Relaxed crystal structures

Pt3Sb (I4/mmm), relaxed in r2SCAN:
{"group": "I4/mmm", "cell": {"a": 4.893, "c": 5.652}, "sites": [["Pt", "2a", 0, 0, 0], ["Pt", "4d", 0, 0.5, 0.25], ["Sb", "2b", 0, 0, 0.5]]}

Pt3Sn (Pmmn), no spin, relaxed in r2SCAN:
{"group": "Pmmn", "origin": 2, "cell": {"a": 4.673, "b": 5.737, "c": 4.895}, "sites": [["Pt", "2a", 0.25, 0.25, 0.1972], ["Pt", "4e", 0.25, 0.0001, 0.6878], ["Sn", "2b", 0.25, 0.75, 0.1862]]}

Au3Sb (Pmmn), relaxed in r2SCAN:
{"group": "Pmmn", "origin": 2, "cell": {"a": 4.746, "b": 5.639, "c": 6.308}, "sites": [["Au", "2a", 0.25, 0.25, 0.3457], ["Au", "4e", 0.25, -0.0006, 0.7371], ["Sb", "2b", 0.25, 0.75, 0.1387]]}

Au7Sb (Fm-3m), relaxed in r2SCAN:
{"group": "Fm-3m", "cell": {"a": 8.396}, "sites": [["Sb", "4a", 0, 0, 0], ["Au", "4b", 0.5, 0.5, 0.5], ["Au", "24d", 0, 0.25, 0.25]]}
